Relaxed point defects in CdGa4P4S (R3m)

Each is one defect in a periodic cell, named by the atoms that it adds and removes. Nearby atoms may have rearranged, and its site needn't be the most stable one. Unless it was free, the lattice is the bulk crystal's, which may come from another functional.

Sb in place of one Cd atom (Cd6Ga28P28S7Sb, charge -2, atomic moments summing to 0.5 μB), relaxed in HSE06:
70
Lattice="-7.77 -6.729 0 1.9425 -10.0935 0 0 -2.243 16.1515" pbc="T T T"
Cd -5.955 -9.755 0
Sb -7.222 -6.498 0.647
P -1.962 -3.389 2.445
P -3.907 -13.471 2.508
P -5.844 -10.1 2.502
P -1.961 -10.102 2.465
P -3.895 -6.75 2.52
P -0.01 -6.748 2.472
P -5.877 -16.869 3.044
Ga -3.892 -11.232 3.249
Ga -0.01 -4.505 3.236
Ga -5.849 -14.549 3.346
Ga -0.105 -11.295 3.334
Ga -1.936 -7.866 3.26
Ga -3.891 -4.506 3.251
Ga -5.79 -7.906 3.372
P -3.897 -11.219 5.642
P -1.94 -7.87 5.639
P -3.896 -4.493 5.637
P -0.001 -4.485 5.622
P -5.837 -14.546 5.714
P -0.057 -11.259 5.702
P -5.794 -7.88 5.737
Ga -3.883 -15.707 6.419
Ga -5.83 -12.322 6.446
Ga -0.002 -8.993 6.404
Ga -1.931 -5.617 6.372
Ga -0.005 -2.256 6.419
Ga -1.984 -12.365 6.454
Ga -3.853 -8.999 6.454
P -1.921 -5.593 8.728
P -3.886 -15.698 8.783
P -5.84 -12.334 8.801
P -1.981 -12.343 8.81
P -3.882 -8.974 8.799
P -0.021 -8.982 8.762
P -0.015 -2.244 8.787
Ga -5.84 -16.814 9.537
Ga -3.841 -6.708 9.5
Ga -0.007 -6.75 9.546
Ga -1.958 -3.369 9.545
Ga -3.9 -13.472 9.589
Ga -5.829 -10.102 9.554
Ga -1.948 -10.096 9.573
P -3.833 -6.705 11.834
P -5.857 -16.814 11.88
P -3.901 -13.468 11.948
P -5.847 -10.116 11.888
P -1.959 -10.094 11.919
P -0.014 -6.762 11.901
P -1.971 -3.374 11.887
Ga -5.789 -7.831 12.474
Ga -0.034 -4.524 12.637
Ga -5.836 -14.595 12.713
Ga -1.943 -14.596 12.7
Ga -3.893 -11.214 12.679
Ga -0.023 -11.232 12.668
Ga -1.948 -7.865 12.713
S -5.68 -7.719 14.659
S 0.154 -11.314 14.897
S -0.101 -4.31 14.86
S -2.021 -14.62 14.989
S -5.88 -14.413 14.996
S -3.835 -11.228 14.963
S -1.944 -7.917 15.004
Cd -1.901 -5.596 16.046
Cd -4.085 -15.797 16.134
Cd -1.803 -12.338 16.077
Cd 0.086 -9.115 16.089
Cd -4.073 -8.978 16.143

Sb in place of one Cd atom (Cd6Ga28P28S7Sb, charge -3), relaxed in HSE06:
70
Lattice="-7.77 -6.729 0 1.9425 -10.0935 0 0 -2.243 16.1515" pbc="T T T"
Cd -4.09 -13.689 0
Sb -7.316 -6.693 0.887
P -3.898 -13.463 2.512
P -5.837 -10.11 2.483
P -1.995 -10.084 2.467
P -3.826 -6.734 2.493
P 0.007 -6.722 2.452
P -1.961 -3.362 2.456
Ga -5.81 -7.844 3.141
Ga -3.883 -4.499 3.241
Ga -0.006 -4.482 3.232
Ga -5.846 -14.515 3.324
Ga -3.903 -11.231 3.268
P 1.816 -10.103 3.338
Ga -1.899 -7.847 3.271
Ga -0.163 -11.275 3.35
P -5.778 -7.877 5.617
P -1.92 -7.865 5.647
P -3.894 -4.495 5.633
P 0.001 -4.478 5.62
P -5.829 -14.523 5.711
P -0.082 -11.275 5.729
P -3.892 -11.212 5.658
Ga -3.885 -15.731 6.38
Ga -3.862 -8.972 6.433
Ga 0.013 -8.998 6.388
Ga -1.928 -5.612 6.374
Ga 0.018 -2.229 6.37
Ga -1.996 -12.375 6.476
Ga -5.828 -12.314 6.453
P -0.016 -8.988 8.749
P -1.922 -5.593 8.739
P -3.887 -15.697 8.76
P -5.839 -12.321 8.805
P -1.989 -12.348 8.827
P -3.87 -8.964 8.785
P -0.004 -2.236 8.754
Ga -5.831 -16.816 9.529
Ga -5.819 -10.082 9.541
Ga -0.001 -6.758 9.529
Ga -3.853 -6.706 9.511
Ga -1.946 -3.359 9.538
Ga -3.91 -13.475 9.593
Ga -1.947 -10.093 9.568
P -5.838 -16.823 11.869
P -5.831 -10.111 11.865
P -1.951 -10.093 11.917
P -0.003 -6.776 11.879
P -3.839 -6.705 11.853
P -1.95 -3.369 11.883
P -3.893 -13.471 11.952
Ga -5.785 -7.842 12.518
Ga -0.004 -4.538 12.61
Ga -5.827 -14.608 12.706
Ga -1.925 -14.589 12.704
Ga -3.889 -11.211 12.682
Ga -0.008 -11.221 12.687
Ga -1.939 -7.859 12.708
S -5.884 -7.882 14.714
S -0.043 -4.296 14.819
S 0.175 -11.316 14.912
S -2.047 -14.652 14.993
S -5.853 -14.464 14.99
S -3.818 -11.206 14.967
S -1.96 -7.845 14.996
Cd -1.785 -12.356 16.084
Cd -5.941 -12.057 16.125
Cd 0.038 -9.101 16.064
Cd -4.086 -8.92 16.13
Cd -1.854 -5.487 16.068
